Relaxed structures from a DFT study of TaNF3 adsorbed on N-terminated ε-TaN(10-11)

They can include metastable forms and reference structures, such as a clean host or a free molecule. Learned potentials proposed many of the starting structures, and made any amorphous part.

A slab (F3N49Ta49), relaxed in rev-vdW-DF2 with the first 56 atoms held:
101
Lattice="10.7408 0 0 0 10.4199 0 0 0 25" pbc="T T F"
N 3.712 1.023 6
N 9.083 3.628 6
N 3.712 6.233 6
N 9.083 8.838 6
Ta 5.541 0 6.553
Ta 0.17 2.605 6.553
Ta 5.541 5.21 6.553
Ta 0.17 7.815 6.553
Ta 2.224 0 6.961
N 7.594 0.559 6.961
Ta 7.594 2.605 6.961
N 2.224 3.164 6.961
Ta 2.224 5.21 6.961
N 7.594 5.769 6.961
Ta 7.594 7.815 6.961
N 2.224 8.374 6.961
Ta 9.648 0 7.369
Ta 4.277 2.605 7.369
Ta 9.648 5.21 7.369
Ta 4.277 7.815 7.369
N 0.735 1.023 7.922
N 6.106 3.628 7.922
N 0.735 6.233 7.922
N 6.106 8.838 7.922
N 5.292 1.023 8.447
N 10.662 3.628 8.447
N 5.292 6.233 8.447
N 10.662 8.838 8.447
Ta 7.12 0 9
Ta 1.75 2.605 9
Ta 7.12 5.21 9
Ta 1.75 7.815 9
Ta 3.803 0 9.408
N 9.174 0.559 9.408
Ta 9.174 2.605 9.408
N 3.803 3.164 9.408
Ta 3.803 5.21 9.408
N 9.174 5.769 9.408
Ta 9.174 7.815 9.408
N 3.803 8.374 9.408
Ta 0.486 0 9.816
Ta 5.857 2.605 9.816
Ta 0.486 5.21 9.816
Ta 5.857 7.815 9.816
N 2.315 1.023 10.369
N 7.685 3.628 10.369
N 2.315 6.233 10.369
N 7.685 8.838 10.369
N 6.872 1.023 10.894
N 1.501 3.628 10.894
N 6.872 6.233 10.894
N 1.501 8.838 10.894
Ta 8.7 0 11.447
Ta 3.33 2.605 11.447
Ta 8.7 5.21 11.447
Ta 3.33 7.815 11.447
N 0.015 0.547 11.845
Ta 0.028 2.588 11.85
N 5.376 3.156 11.849
N 0.008 5.775 11.839
Ta 5.396 10.399 11.849
Ta 5.385 5.198 11.862
Ta 0.022 7.814 11.868
N 5.387 8.36 11.865
Ta 7.435 2.597 12.266
Ta 2.058 5.207 12.293
Ta 7.444 7.827 12.273
Ta 2.076 10.412 12.258
N 3.912 1.015 12.786
N 9.267 3.616 12.781
N 3.89 6.228 12.82
N 9.265 8.845 12.801
N 8.427 1.016 13.339
N 3.041 8.81 13.334
N 3.054 3.593 13.385
N 8.387 6.215 13.357
Ta 10.345 0.02 13.914
Ta 4.988 2.603 13.925
Ta 10.255 5.216 13.861
Ta 4.997 7.819 13.938
Ta 1.506 2.542 14.245
Ta 6.844 5.161 14.24
Ta 6.878 0.006 14.27
N 1.652 0.556 14.307
N 7.021 3.156 14.335
N 1.586 5.784 14.339
Ta 1.535 7.866 14.339
N 7.011 8.418 14.326
Ta 3.739 0.027 14.591
Ta 9.124 2.632 14.59
Ta 3.758 5.2 14.703
Ta 9.095 7.833 14.67
N 0.01 8.867 15.124
N 5.386 0.974 15.158
N 5.398 6.176 15.159
N 0.093 3.635 15.266
N 9.863 6.253 15.738
Ta 0.706 5.358 16.315
F 2.908 4.781 16.512
F 1.648 7.119 16.569
F 0.378 4.72 18.066

A slab (F3N49Ta49), relaxed in rev-vdW-DF2 with the first 56 atoms held:
101
Lattice="10.7408 0 0 0 10.4199 0 0 0 25" pbc="T T F"
N 3.712 1.023 6
N 9.083 3.628 6
N 3.712 6.233 6
N 9.083 8.838 6
Ta 5.541 0 6.553
Ta 0.17 2.605 6.553
Ta 5.541 5.21 6.553
Ta 0.17 7.815 6.553
Ta 2.224 0 6.961
N 7.594 0.559 6.961
Ta 7.594 2.605 6.961
N 2.224 3.164 6.961
Ta 2.224 5.21 6.961
N 7.594 5.769 6.961
Ta 7.594 7.815 6.961
N 2.224 8.374 6.961
Ta 9.648 0 7.369
Ta 4.277 2.605 7.369
Ta 9.648 5.21 7.369
Ta 4.277 7.815 7.369
N 0.735 1.023 7.922
N 6.106 3.628 7.922
N 0.735 6.233 7.922
N 6.106 8.838 7.922
N 5.292 1.023 8.447
N 10.662 3.628 8.447
N 5.292 6.233 8.447
N 10.662 8.838 8.447
Ta 7.12 0 9
Ta 1.75 2.605 9
Ta 7.12 5.21 9
Ta 1.75 7.815 9
Ta 3.803 0 9.408
N 9.174 0.559 9.408
Ta 9.174 2.605 9.408
N 3.803 3.164 9.408
Ta 3.803 5.21 9.408
N 9.174 5.769 9.408
Ta 9.174 7.815 9.408
N 3.803 8.374 9.408
Ta 0.486 0 9.816
Ta 5.857 2.605 9.816
Ta 0.486 5.21 9.816
Ta 5.857 7.815 9.816
N 2.315 1.023 10.369
N 7.685 3.628 10.369
N 2.315 6.233 10.369
N 7.685 8.838 10.369
N 6.872 1.023 10.894
N 1.501 3.628 10.894
N 6.872 6.233 10.894
N 1.501 8.838 10.894
Ta 8.7 0 11.447
Ta 3.33 2.605 11.447
Ta 8.7 5.21 11.447
Ta 3.33 7.815 11.447
N 0.006 5.77 11.844
Ta 5.394 10.404 11.849
N 0.008 0.55 11.857
Ta 0.022 2.593 11.862
N 5.379 3.156 11.856
Ta 5.386 5.198 11.855
Ta 0.016 7.808 11.859
N 5.388 8.363 11.863
Ta 7.442 2.603 12.268
Ta 2.054 5.211 12.269
Ta 7.443 7.819 12.274
Ta 2.068 10.418 12.26
N 3.906 1.016 12.788
N 9.279 3.625 12.812
N 3.895 6.234 12.802
N 9.266 8.837 12.807
N 3.039 3.598 13.343
N 3.049 8.825 13.32
N 8.42 1.014 13.356
N 8.39 6.194 13.37
Ta 4.964 2.617 13.93
Ta 10.32 5.219 13.898
Ta 4.979 7.836 13.938
Ta 10.338 10.417 13.933
Ta 6.816 5.191 14.248
Ta 6.863 -0.001 14.267
N 1.634 0.569 14.314
Ta 1.52 2.563 14.258
N 6.979 3.187 14.293
N 1.611 5.811 14.309
Ta 1.521 7.83 14.258
N 6.999 8.408 14.326
Ta 3.725 0.032 14.595
Ta 9.043 2.612 14.647
Ta 3.708 5.255 14.605
Ta 9.055 7.822 14.674
N 0.03 8.79 15.13
N 5.373 0.975 15.151
N 5.348 6.192 15.164
N 0.076 3.598 15.261
N 9.612 6.163 15.796
F 8.71 3.167 16.65
Ta 10.16 4.716 16.84
F 1.16 5.153 17.416
F 9.377 4.803 18.567

A slab (F3N49Ta49), relaxed in rev-vdW-DF2 with the first 56 atoms held:
101
Lattice="10.7408 0 0 0 10.4199 0 0 0 25" pbc="T T F"
N 3.712 1.023 6
N 9.083 3.628 6
N 3.712 6.233 6
N 9.083 8.838 6
Ta 5.541 0 6.553
Ta 0.17 2.605 6.553
Ta 5.541 5.21 6.553
Ta 0.17 7.815 6.553
Ta 2.224 0 6.961
N 7.594 0.559 6.961
Ta 7.594 2.605 6.961
N 2.224 3.164 6.961
Ta 2.224 5.21 6.961
N 7.594 5.769 6.961
Ta 7.594 7.815 6.961
N 2.224 8.374 6.961
Ta 9.648 0 7.369
Ta 4.277 2.605 7.369
Ta 9.648 5.21 7.369
Ta 4.277 7.815 7.369
N 0.735 1.023 7.922
N 6.106 3.628 7.922
N 0.735 6.233 7.922
N 6.106 8.838 7.922
N 5.292 1.023 8.447
N 10.662 3.628 8.447
N 5.292 6.233 8.447
N 10.662 8.838 8.447
Ta 7.12 0 9
Ta 1.75 2.605 9
Ta 7.12 5.21 9
Ta 1.75 7.815 9
Ta 3.803 0 9.408
N 9.174 0.559 9.408
Ta 9.174 2.605 9.408
N 3.803 3.164 9.408
Ta 3.803 5.21 9.408
N 9.174 5.769 9.408
Ta 9.174 7.815 9.408
N 3.803 8.374 9.408
Ta 0.486 0 9.816
Ta 5.857 2.605 9.816
Ta 0.486 5.21 9.816
Ta 5.857 7.815 9.816
N 2.315 1.023 10.369
N 7.685 3.628 10.369
N 2.315 6.233 10.369
N 7.685 8.838 10.369
N 6.872 1.023 10.894
N 1.501 3.628 10.894
N 6.872 6.233 10.894
N 1.501 8.838 10.894
Ta 8.7 0 11.447
Ta 3.33 2.605 11.447
Ta 8.7 5.21 11.447
Ta 3.33 7.815 11.447
N 0.013 0.555 11.844
N 5.38 3.158 11.838
N 0.008 5.767 11.837
Ta 5.399 10.397 11.85
Ta 0.029 2.592 11.856
Ta 5.383 5.201 11.867
Ta 0.018 7.809 11.861
N 5.388 8.356 11.864
Ta 2.075 0.003 12.261
Ta 7.432 2.599 12.262
Ta 2.066 5.195 12.282
Ta 7.447 7.825 12.281
N 3.914 1.014 12.782
N 9.26 3.619 12.782
N 3.886 6.221 12.844
N 9.268 8.845 12.805
N 8.423 1.014 13.339
N 3.045 8.817 13.327
N 3.078 3.592 13.373
N 8.383 6.211 13.365
Ta 10.349 0.03 13.92
Ta 4.999 2.603 13.903
Ta 10.254 5.222 13.863
Ta 4.994 7.828 13.94
Ta 1.493 7.851 14.238
Ta 6.878 0.003 14.27
N 1.655 0.581 14.309
Ta 1.535 2.554 14.296
N 7.01 3.161 14.332
Ta 6.826 5.173 14.257
N 1.573 5.785 14.318
N 7.019 8.414 14.333
Ta 3.75 0.021 14.586
Ta 9.096 2.632 14.584
Ta 3.702 5.239 14.729
Ta 9.119 7.835 14.667
N 0.056 8.877 15.116
N 5.38 0.985 15.155
N 5.371 6.191 15.169
N 0.019 3.63 15.283
N 10.058 6.317 15.755
F 2.532 3.661 15.948
Ta 0.785 5.214 16.295
F 2.7 5.964 16.639
F 0.476 4.827 18.126
